Relaxed structures: Fd-3m YIr2(111) on Pm-3m TbHg(111)

1 cell of YIr2(111) on 1 of TbHg(111), with [01-1] along [10-1]; the film is strained by −1.7% and −1.7% in the plane and +1.6% along its normal. The learned potential PET-MAD placed the film on the substrate, for up to three pairs of terminations. DFT then relaxed up to 6 Å on each side of the interface, with the rest of the substrate held and the rest of the film rigid, and the same atoms of each slab alone.

The interface (6 Hg, 12 Ir, 6 Tb and 6 Y atoms), relaxed in r2SCAN+rVV10:
30
Lattice="5.225 0 0 -2.6125 4.525 0 0 0 38.4" pbc="T T F"
Hg -0.002 3.019 6.774
Tb 2.613 1.506 7.674
Hg 5.222 0 8.597
Tb -0.003 3.013 9.778
Hg 2.609 1.511 10.845
Tb 0 0 11.879
Hg 0 3.017 12.946
Tb 2.627 1.498 13.96
Hg -2.6 4.515 15.116
Tb 0.018 3.001 16.316
Hg 2.621 1.496 16.972
Tb -2.58 4.503 18.584
Ir 0.037 2.994 19.12
Y 2.662 1.477 19.952
Ir 0.051 1.484 21.38
Ir -1.264 3.744 21.368
Ir 1.348 3.733 21.387
Y 2.658 1.48 23.099
Ir -2.569 4.499 23.576
Y 0.05 2.985 24.127
Ir 1.353 0.726 25.777
Ir 3.961 0.728 25.786
Ir 2.654 2.994 25.785
Y 0.044 2.99 27.398
Ir 2.656 1.485 28.003
Y -2.566 4.502 28.43
Ir -1.229 2.248 30.153
Ir 1.337 2.257 30.163
Ir 0.048 4.476 30.16
Y -2.558 4.504 31.599

The strained slab of Fd-3m YIr2(111) alone (12 Ir and 6 Y atoms), relaxed in r2SCAN+rVV10:
18
Lattice="5.225 0 0 -2.6125 4.525 0 0 0 25.6" pbc="T T F"
Ir 0.082 2.959 6.647
Y 2.675 1.463 7.04
Ir 0.065 1.45 8.741
Ir 1.382 3.73 8.742
Ir -1.227 3.716 8.787
Y 2.68 1.462 10.365
Ir -2.544 4.479 10.94
Y 0.072 2.967 11.473
Ir 1.377 0.707 13.131
Ir 3.984 0.709 13.14
Ir 2.678 2.976 13.139
Y 0.068 2.971 14.753
Ir 2.679 1.466 15.358
Y -2.543 4.483 15.784
Ir -1.206 2.23 17.507
Ir 1.36 2.239 17.517
Ir 0.071 4.457 17.514
Y -2.535 4.486 18.953
